Relaxed surfaces of MnCo3B2 (Fmm2)

Miller indices refer to the conventional cell with roughly a = 4.2 Å, b = 7.1 Å, c = 7.1 Å. A slab's termination, or an adsorbate's site, needn't be the most stable one. Unless it was free, the lattice is the bulk crystal's, which may come from another functional.

A (110) slab (10 B, 15 Co and 5 Mn atoms, net moment 35.8 μB), relaxed in r2SCAN:
30
Lattice="4.1542 0 0 0 7.0842 0 0 0 22.7231" pbc="T T F"
Co 0.072 0.045 7.28
Mn 3.138 4.738 7.642
B 1.134 1.737 7.848
Co 3.146 2.214 7.766
B 1.05 5.445 7.899
Co 2.14 0.013 8.376
Co 1.03 3.55 8.759
B 2.059 5.329 9.523
Mn 4.15 1.129 9.597
B 2.063 1.824 9.557
Co 4.135 5.853 9.601
Co 3.117 3.54 10.123
Co 2.091 7.08 10.764
B 3.134 1.837 11.362
Co 1.057 2.351 11.362
Mn 1.057 4.673 11.362
B 3.134 5.321 11.362
Co 0.022 7.08 11.959
Co 3.151 3.54 12.6
Mn 2.118 1.129 13.126
Co 2.133 5.853 13.123
B 0.051 1.824 13.166
B 0.055 5.329 13.2
Co 1.084 3.55 13.964
Co 4.128 0.013 14.347
B 1.064 5.445 14.824
B 0.979 1.737 14.875
Co 3.122 2.214 14.957
Mn 3.13 4.738 15.081
Co 2.042 0.045 15.443

A (110) slab with H2O added as an adsorbate (20 B, 30 Co, 2 H, 10 Mn and 1 O atoms, net moment 71.2 μB), relaxed in r2SCAN with the first 34 atoms held:
63
Lattice="4.1542 7.0842 0 -4.1542 7.0842 0 0 0 22.7231" pbc="T T F"
Co -4.082 7.129 6.03
Co 0.072 7.129 6.03
Mn -1.016 4.738 6.392
Mn -1.016 11.822 6.392
Co -1.008 2.214 6.516
Co -1.008 9.298 6.516
B -3.105 5.445 6.649
B 1.05 5.445 6.649
B -3.02 8.821 6.598
B 1.134 8.821 6.598
Co -2.015 7.098 7.126
Co 2.14 7.098 7.126
Co 1.03 3.55 7.509
Co 1.03 10.635 7.509
Mn -0.005 1.129 8.347
B -2.095 5.329 8.273
B 2.059 5.329 8.273
Mn -0.005 8.213 8.347
B -2.092 8.908 8.307
B 2.063 8.908 8.307
Co -0.02 5.853 8.351
Co -0.02 12.937 8.351
Co -1.037 3.54 8.873
Co -1.037 10.624 8.873
Co -2.063 7.08 9.514
Co 2.091 7.08 9.514
B -1.02 1.837 10.112
Co 1.057 2.351 10.112
Mn 1.057 4.673 10.112
B -1.02 5.321 10.112
B -1.02 8.921 10.112
Co 1.057 9.436 10.112
Mn 1.057 11.757 10.112
B -1.02 12.405 10.112
Co -4.131 7.079 10.71
Co 0.023 7.082 10.71
Co -1.01 3.539 11.34
Co -1.004 10.62 11.36
B 0.045 1.824 11.917
B 0.046 5.334 11.941
Co 2.132 5.845 11.88
Co -2.02 5.858 11.871
Mn -2.038 8.227 11.883
Mn 2.12 8.212 11.874
B 0.055 8.911 11.937
B 0.055 12.406 11.962
Co 1.066 3.551 12.675
Co 1.104 10.632 12.702
Co -0.026 7.103 13.098
Co 4.127 7.094 13.099
B 0.969 1.732 13.617
B -3.082 5.438 13.569
B 1.06 5.443 13.57
B 1.022 8.816 13.636
Co -1.021 2.212 13.721
Co -0.983 9.294 13.735
Mn -1.021 4.739 13.824
Mn -1.021 11.838 13.841
Co -2.104 7.133 14.174
Co 2.051 7.119 14.181
O -1.236 10.526 15.584
H -2.127 10.27 15.864
H -0.583 10.212 16.221

A (110) slab with H2O added as an adsorbate (20 B, 30 Co, 2 H, 10 Mn and 1 O atoms, net moment 71.3 μB), relaxed in r2SCAN with the first 34 atoms held:
63
Lattice="4.1542 7.0842 0 -4.1542 7.0842 0 0 0 22.7231" pbc="T T F"
Co -4.082 7.129 6.03
Co 0.072 7.129 6.03
Mn -1.016 4.738 6.392
Mn -1.016 11.822 6.392
Co -1.008 2.214 6.516
Co -1.008 9.298 6.516
B -3.105 5.445 6.649
B 1.05 5.445 6.649
B -3.02 8.821 6.598
B 1.134 8.821 6.598
Co -2.015 7.098 7.126
Co 2.14 7.098 7.126
Co 1.03 3.55 7.509
Co 1.03 10.635 7.509
Mn -0.005 1.129 8.347
B -2.095 5.329 8.273
B 2.059 5.329 8.273
Mn -0.005 8.213 8.347
B -2.092 8.908 8.307
B 2.063 8.908 8.307
Co -0.02 5.853 8.351
Co -0.02 12.937 8.351
Co -1.037 3.54 8.873
Co -1.037 10.624 8.873
Co -2.063 7.08 9.514
Co 2.091 7.08 9.514
B -1.02 1.837 10.112
Co 1.057 2.351 10.112
Mn 1.057 4.673 10.112
B -1.02 5.321 10.112
B -1.02 8.921 10.112
Co 1.057 9.436 10.112
Mn 1.057 11.757 10.112
B -1.02 12.405 10.112
Co -4.133 7.077 10.711
Co 0.026 7.077 10.709
Co -1.004 3.539 11.346
Co -1.004 10.623 11.351
B 0.048 1.826 11.919
B 0.055 5.33 11.947
Co 2.143 5.839 11.89
Co -2.019 5.856 11.866
Mn -2.043 8.213 11.868
Mn 2.118 8.212 11.879
B 0.052 8.909 11.91
B 0.048 12.405 11.977
Co 1.079 3.552 12.707
Co 1.091 10.637 12.704
Co -0.031 7.103 13.096
Co 4.13 7.105 13.102
B 0.981 1.741 13.625
B -3.074 5.455 13.559
B 1.062 5.45 13.565
B 0.977 8.83 13.635
Co -1.035 2.223 13.712
Co -1.035 9.29 13.686
Mn -1.02 4.744 13.827
Mn -1.025 11.831 13.899
Co -2.107 7.134 14.194
Co 2.038 7.139 14.181
H -0.028 10.554 15.891
O -0.529 11.381 15.974
H 0.153 12.055 16.115

A (110) slab with NH3 added as an adsorbate (20 B, 30 Co, 3 H, 10 Mn and 1 N atoms, net moment 71.7 μB), relaxed in r2SCAN with the first 34 atoms held:
64
Lattice="4.1542 7.0842 0 -4.1542 7.0842 0 0 0 22.7231" pbc="T T F"
Co -4.082 7.129 6.03
Co 0.072 7.129 6.03
Mn -1.016 4.738 6.392
Mn -1.016 11.822 6.392
Co -1.008 2.214 6.516
Co -1.008 9.298 6.516
B -3.105 5.445 6.649
B 1.05 5.445 6.649
B -3.02 8.821 6.598
B 1.134 8.821 6.598
Co -2.015 7.098 7.126
Co 2.14 7.098 7.126
Co 1.03 3.55 7.509
Co 1.03 10.635 7.509
Mn -0.005 1.129 8.347
B -2.095 5.329 8.273
B 2.059 5.329 8.273
Mn -0.005 8.213 8.347
B -2.092 8.908 8.307
B 2.063 8.908 8.307
Co -0.02 5.853 8.351
Co -0.02 12.937 8.351
Co -1.037 3.54 8.873
Co -1.037 10.624 8.873
Co -2.063 7.08 9.514
Co 2.091 7.08 9.514
B -1.02 1.837 10.112
Co 1.057 2.351 10.112
Mn 1.057 4.673 10.112
B -1.02 5.321 10.112
B -1.02 8.921 10.112
Co 1.057 9.436 10.112
Mn 1.057 11.757 10.112
B -1.02 12.405 10.112
Co -4.133 7.08 10.711
Co 0.022 7.08 10.705
Co -1.003 3.541 11.347
Co -1.003 10.623 11.349
B 0.052 1.822 11.916
B 0.056 5.327 11.948
Co -2.025 5.85 11.873
Co 2.128 5.856 11.883
Mn -2.036 8.212 11.874
Mn 2.114 8.21 11.877
B 0.048 8.906 11.914
B 0.053 12.412 11.949
Co 1.085 3.547 12.717
Co 1.083 10.629 12.715
Co -0.014 7.092 13.09
Co 4.12 7.096 13.099
B 0.983 1.734 13.63
B -3.091 5.441 13.584
B 1.066 5.442 13.58
B 0.982 8.81 13.629
Co -1.037 2.222 13.691
Co -1.027 9.287 13.714
Mn -1.026 4.731 13.824
Mn -1.022 11.811 13.816
Co -2.106 7.126 14.182
Co 2.024 7.115 14.271
N 2.332 7.296 16.301
H 3.333 7.289 16.466
H 1.964 8.18 16.634
H 1.908 6.548 16.836

A (110) slab with NH3 added as an adsorbate (20 B, 30 Co, 3 H, 10 Mn and 1 N atoms, net moment 71.1 μB), relaxed in r2SCAN with the first 34 atoms held:
64
Lattice="4.1542 7.0842 0 -4.1542 7.0842 0 0 0 22.7231" pbc="T T F"
Co -4.082 7.129 6.03
Co 0.072 7.129 6.03
Mn -1.016 4.738 6.392
Mn -1.016 11.822 6.392
Co -1.008 2.214 6.516
Co -1.008 9.298 6.516
B -3.105 5.445 6.649
B 1.05 5.445 6.649
B -3.02 8.821 6.598
B 1.134 8.821 6.598
Co -2.015 7.098 7.126
Co 2.14 7.098 7.126
Co 1.03 3.55 7.509
Co 1.03 10.635 7.509
Mn -0.005 1.129 8.347
B -2.095 5.329 8.273
B 2.059 5.329 8.273
Mn -0.005 8.213 8.347
B -2.092 8.908 8.307
B 2.063 8.908 8.307
Co -0.02 5.853 8.351
Co -0.02 12.937 8.351
Co -1.037 3.54 8.873
Co -1.037 10.624 8.873
Co -2.063 7.08 9.514
Co 2.091 7.08 9.514
B -1.02 1.837 10.112
Co 1.057 2.351 10.112
Mn 1.057 4.673 10.112
B -1.02 5.321 10.112
B -1.02 8.921 10.112
Co 1.057 9.436 10.112
Mn 1.057 11.757 10.112
B -1.02 12.405 10.112
Co -4.132 7.077 10.709
Co 0.026 7.077 10.71
Co -1.005 3.539 11.345
Co -1.004 10.622 11.351
B 0.049 1.828 11.921
B 0.055 5.332 11.947
Co 2.142 5.837 11.888
Co -2.021 5.856 11.869
Mn -2.043 8.216 11.871
Mn 2.12 8.211 11.877
B 0.054 8.907 11.911
B 0.047 12.403 11.979
Co 1.077 3.551 12.695
Co 1.094 10.634 12.703
Co -0.032 7.105 13.099
Co 4.132 7.105 13.099
B 0.981 1.744 13.63
B -3.079 5.447 13.568
B 1.066 5.45 13.565
B 0.992 8.826 13.635
Co -1.031 2.219 13.716
Co -1.021 9.293 13.687
Mn -1.021 4.742 13.822
Mn -1.02 11.837 13.885
Co -2.105 7.137 14.19
Co 2.045 7.134 14.173
N -0.946 11.217 15.929
H -0.198 10.543 16.07
H -1.818 10.803 16.24
H -0.751 12.031 16.501
